Relaxed structures: C2/m Lu2Si2O7(010) on C2/m Y2Si2O7(010)

1 cell of Lu2Si2O7(010) on 1 of Y2Si2O7(010), with [001] along [001]; the film is strained by +2.8% and +0.4% in the plane and −1.7% along its normal. The learned potential PET-MAD placed the film on the substrate, for up to three pairs of terminations. DFT then relaxed up to 6 Å on each side of the interface, with the rest of the substrate held and the rest of the film rigid, and the same atoms of each slab alone.

The interface (10 Lu, 70 O, 20 Si and 10 Y atoms), relaxed in r2SCAN+rVV10:
110
Lattice="4.7177 0 0 -1.3984 6.7325 0 0 0 56" pbc="T T F"
Y 4.017 3.368 6.72
O 0.862 1.823 6.772
O 2.453 4.914 6.77
O 2.356 0 8.145
Si 1.636 1.46 8.141
Si 1.68 5.273 8.14
O 2.899 2.505 8.297
O 0.418 4.228 8.298
O 0.706 1.572 9.493
O 2.613 5.163 9.492
Y 4.017 3.368 10.021
Y 0 0.002 10.932
O 3.301 1.765 11.378
O 0.017 4.969 11.379
O 1.175 0.807 12.708
Si 2.374 1.897 12.708
O 1.66 3.366 12.708
Si 0.945 4.835 12.708
O 2.145 5.925 12.708
O 3.298 1.777 14.048
O 0.021 4.956 14.048
Y 0 0 14.447
Y -0.699 3.366 15.451
O 0.72 1.589 15.85
O 2.599 5.143 15.85
O 2.359 0 17.19
Si 1.644 1.469 17.19
O 2.844 2.559 17.19
O 0.475 4.174 17.19
Si 1.675 5.263 17.19
O 0.72 1.589 18.53
O 2.599 5.143 18.53
Y -0.699 3.366 18.929
Y 0 0 19.934
O 3.298 1.777 20.333
O 0.021 4.956 20.333
O 1.175 0.807 21.673
Si 2.374 1.897 21.673
O 1.66 3.366 21.673
Si 0.945 4.835 21.673
O 2.145 5.925 21.673
O 3.296 1.775 23.013
O 0.023 4.957 23.013
Y 0 0 23.415
Y -0.699 3.366 24.414
O 0.712 1.601 24.818
O 2.607 5.131 24.818
O 2.359 -0.001 26.097
Si 1.64 1.463 26.153
O 2.831 2.564 26.164
O 0.487 4.167 26.164
Si 1.679 5.269 26.153
O 0.716 1.544 27.497
O 2.603 5.188 27.497
Y -0.699 3.366 27.882
Lu 4.717 -0.001 28.853
O 3.301 1.709 29.216
O 0.018 5.023 29.216
O 1.148 0.796 30.548
Si 2.359 1.876 30.537
O 1.659 3.366 30.482
Si 0.959 4.856 30.537
O 2.171 5.935 30.548
O 3.299 1.768 31.868
O 0.019 4.963 31.868
Lu 4.717 -0.001 32.212
Lu 4.018 3.366 33.167
O 0.707 1.607 33.512
O 2.611 5.125 33.513
Si 1.653 1.482 34.837
O 2.855 2.578 34.837
O 0.463 4.153 34.837
Si 1.665 5.25 34.837
O 0.959 6.731 34.837
O 0.707 1.604 36.164
O 2.611 5.127 36.164
Lu -0.699 3.365 36.511
Lu 4.717 -0.001 37.458
O 3.31 1.761 37.804
O 0.008 4.971 37.803
O 1.163 0.786 39.13
Si 2.364 1.883 39.131
O 1.659 3.365 39.13
Si 0.954 4.848 39.13
O 2.156 5.945 39.13
O 3.31 1.761 40.457
O 0.008 4.97 40.457
Lu -1.399 6.732 40.804
Lu 4.018 3.366 41.751
O 0.707 1.604 42.097
O 2.611 5.127 42.097
Si 1.653 1.482 43.423
O 2.855 2.578 43.424
O 0.463 4.153 43.424
Si 1.665 5.25 43.424
O 0.959 6.731 43.423
O 0.714 1.611 44.745
O 2.604 5.12 44.745
Lu 4.017 3.365 45.166
Lu 0.002 0 46.017
O 3.311 1.787 46.506
O 0.008 4.94 46.506
O 1.105 0.861 47.696
O 2.215 5.867 47.692
Si 2.381 1.899 47.867
O 1.66 3.364 47.862
Si 0.939 4.828 47.864
O 3.184 1.516 49.207
O 0.14 5.216 49.205
Lu 3.316 6.728 49.207

The slab of C2/m Y2Si2O7(010) alone (35 O, 10 Si and 10 Y atoms), relaxed in r2SCAN+rVV10:
55
Lattice="4.7177 0 0 -1.3984 6.7325 0 0 0 34.56" pbc="T T F"
Y 4.017 3.368 6.809
O 0.862 1.823 6.861
O 2.453 4.914 6.859
O 2.356 0 8.234
Si 1.636 1.46 8.23
Si 1.68 5.273 8.229
O 2.899 2.505 8.386
O 0.418 4.228 8.387
O 0.706 1.572 9.582
O 2.613 5.163 9.581
Y 4.017 3.368 10.11
Y 0 0.002 11.021
O 3.301 1.765 11.467
O 0.017 4.969 11.468
O 1.175 0.807 12.797
Si 2.374 1.897 12.797
O 1.66 3.366 12.797
Si 0.945 4.835 12.797
O 2.145 5.925 12.797
O 3.298 1.777 14.137
O 0.021 4.956 14.137
Y 0 0 14.536
Y -0.699 3.366 15.54
O 0.72 1.589 15.939
O 2.599 5.143 15.939
O 2.359 0 17.279
Si 1.644 1.469 17.279
O 2.844 2.559 17.279
O 0.475 4.174 17.279
Si 1.675 5.263 17.279
O 0.72 1.589 18.619
O 2.599 5.143 18.619
Y -0.699 3.366 19.018
Y 0 0 20.023
O 3.298 1.777 20.422
O 0.021 4.956 20.422
O 1.175 0.807 21.762
Si 2.374 1.897 21.762
O 1.66 3.366 21.762
Si 0.945 4.835 21.762
O 2.145 5.925 21.762
O 3.3 1.762 23.093
O 0.019 4.97 23.093
Y 0 0 23.535
Y -0.699 3.366 24.442
O 0.713 1.577 24.968
O 2.606 5.156 24.968
O 2.908 2.501 26.172
O 0.412 4.231 26.171
O 2.359 0 26.327
Si 1.641 1.462 26.321
Si 1.679 5.27 26.322
O 0.858 1.824 27.686
O 2.462 4.909 27.686
Y -0.699 3.366 27.753

The strained slab of C2/m Lu2Si2O7(010) alone (10 Lu, 35 O and 10 Si atoms), relaxed in r2SCAN+rVV10:
55
Lattice="4.7177 0 0 -1.3984 6.7325 0 0 0 33.6" pbc="T T F"
O 3.194 1.499 6.782
O 0.124 5.228 6.783
Lu 3.318 6.73 6.778
Si 2.379 1.894 8.118
O 1.659 3.363 8.09
Si 0.939 4.833 8.119
O 1.098 0.858 8.278
O 2.22 5.869 8.279
O 3.313 1.781 9.471
O 0.004 4.946 9.471
Lu 3.318 6.73 9.944
Lu 4.017 3.364 10.803
O 0.701 1.613 11.191
O 2.616 5.116 11.191
Si 1.653 1.48 12.507
O 2.855 2.577 12.507
O 0.463 4.151 12.507
Si 1.664 5.248 12.507
O 0.959 6.73 12.506
O 0.707 1.603 13.833
O 2.61 5.126 13.834
Lu 4.018 3.364 14.18
Lu 3.318 6.731 15.127
O 3.31 1.759 15.473
O 0.008 4.969 15.473
O 1.162 0.785 16.8
Si 2.364 1.882 16.8
O 1.658 3.364 16.799
Si 0.953 4.846 16.8
O 2.155 5.943 16.8
O 3.31 1.759 18.127
O 0.007 4.969 18.127
Lu 3.318 6.73 18.473
Lu 4.017 3.364 19.42
O 0.707 1.603 19.766
O 2.61 5.126 19.766
Si 1.653 1.48 21.093
O 2.855 2.577 21.093
O 0.463 4.151 21.093
Si 1.664 5.248 21.093
O 0.959 6.73 21.093
O 0.714 1.609 22.414
O 2.603 5.119 22.415
Lu 4.016 3.364 22.836
Lu -1.398 6.731 23.686
O 3.31 1.786 24.176
O 0.007 4.939 24.175
O 1.105 0.859 25.365
O 2.214 5.865 25.361
Si 2.38 1.898 25.536
O 1.659 3.362 25.532
Si 0.938 4.827 25.533
O 3.184 1.515 26.877
O 0.139 5.215 26.875
Lu 3.315 6.726 26.877
